Relaxed surfaces of Ca2Sn3O8 (C2/m)

Miller indices refer to the conventional cell with roughly a = 11.4 Å, b = 6.4 Å, c = 5.3 Å, beta = 110.7°. A slab's termination, or an adsorbate's site, needn't be the most stable one. Unless it was free, the lattice is the bulk crystal's, which may come from another functional.

A (100) slab with H2O added as an adsorbate (Ca4H2O17Sn6), relaxed in r2SCAN with the first 18 atoms held:
29
Lattice="5.3354 0 0 0 6.3488 0 0 0 25.0113" pbc="T T F"
Ca 3.292 0 6.659
O 0.023 0 7.342
O 2.416 1.745 7.511
O 5.116 3.174 7.539
O 2.416 4.604 7.511
Sn 0.685 1.54 8.561
Sn 3.354 3.174 8.628
Sn 0.685 4.809 8.561
O 1.409 0 9.695
O 1.545 3.174 9.684
O 4.347 1.747 9.756
O 4.347 4.602 9.756
Ca 3.367 0 10.941
Ca 5.306 3.174 11.57
O 1.791 0 12.827
O 4.325 1.428 12.756
O 1.928 3.174 12.816
O 4.325 4.921 12.756
Sn 5.317 0.001 13.895
Sn 2.646 1.63 13.933
Sn 2.649 4.715 13.947
O 3.548 0.002 14.977
O 0.912 1.45 14.983
O 0.92 4.907 14.995
O 3.321 3.166 15.188
Ca 0.081 3.187 15.984
H 2.55 2.939 16.602
O 1.999 2.741 17.425
H 2.029 1.778 17.469
